Relaxed crystal structures

Ru3Ge4Sb3 (Im-3m), relaxed in r2SCAN:
{"group": "Im-3m", "cell": {"a": 8.997}, "sites": [["Ru", "12e", 0.3385, 0, 0], ["Sb", "12d", 0.25, 0, 0.5], ["Ge", "16f", 0.1624, 0.1624, 0.1624]]}

Fe3Ge4Sb3 (Im-3m), relaxed in r2SCAN:
{"group": "Im-3m", "cell": {"a": 8.723}, "sites": [["Fe", "12e", 0.3389, 0, 0], ["Sb", "12d", 0.25, 0, 0.5], ["Ge", "16f", 0.1608, 0.1608, 0.1608]]}

Ir3Ga4Ge3 (Im-3m), relaxed in r2SCAN:
{"group": "Im-3m", "cell": {"a": 8.748}, "sites": [["Ir", "12e", 0.3441, 0, 0], ["Ge", "12d", 0.25, 0, 0.5], ["Ga", "16f", 0.1576, 0.1576, 0.1576]]}

Co3Ge3Si4 (Im-3m), relaxed in r2SCAN:
{"group": "Im-3m", "cell": {"a": 8.072}, "sites": [["Co", "12e", 0.3376, 0, 0], ["Ge", "12d", 0.25, 0, 0.5], ["Si", "16f", 0.1647, 0.1647, 0.1647]]}

Co3Ge4Si3 (Im-3m), relaxed in r2SCAN:
{"group": "Im-3m", "cell": {"a": 8.166}, "sites": [["Co", "12e", 0.349, 0, 0], ["Si", "12d", 0.25, 0, 0.5], ["Ge", "16f", 0.1654, 0.1654, 0.1654]]}

Co3Sn4Ge3 (Im-3m), relaxed in r2SCAN:
{"group": "Im-3m", "cell": {"a": 8.876}, "sites": [["Co", "12e", 0.3561, 0, 0], ["Ge", "12d", 0.25, 0, 0.5], ["Sn", "16f", 0.1637, 0.1637, 0.1637]]}
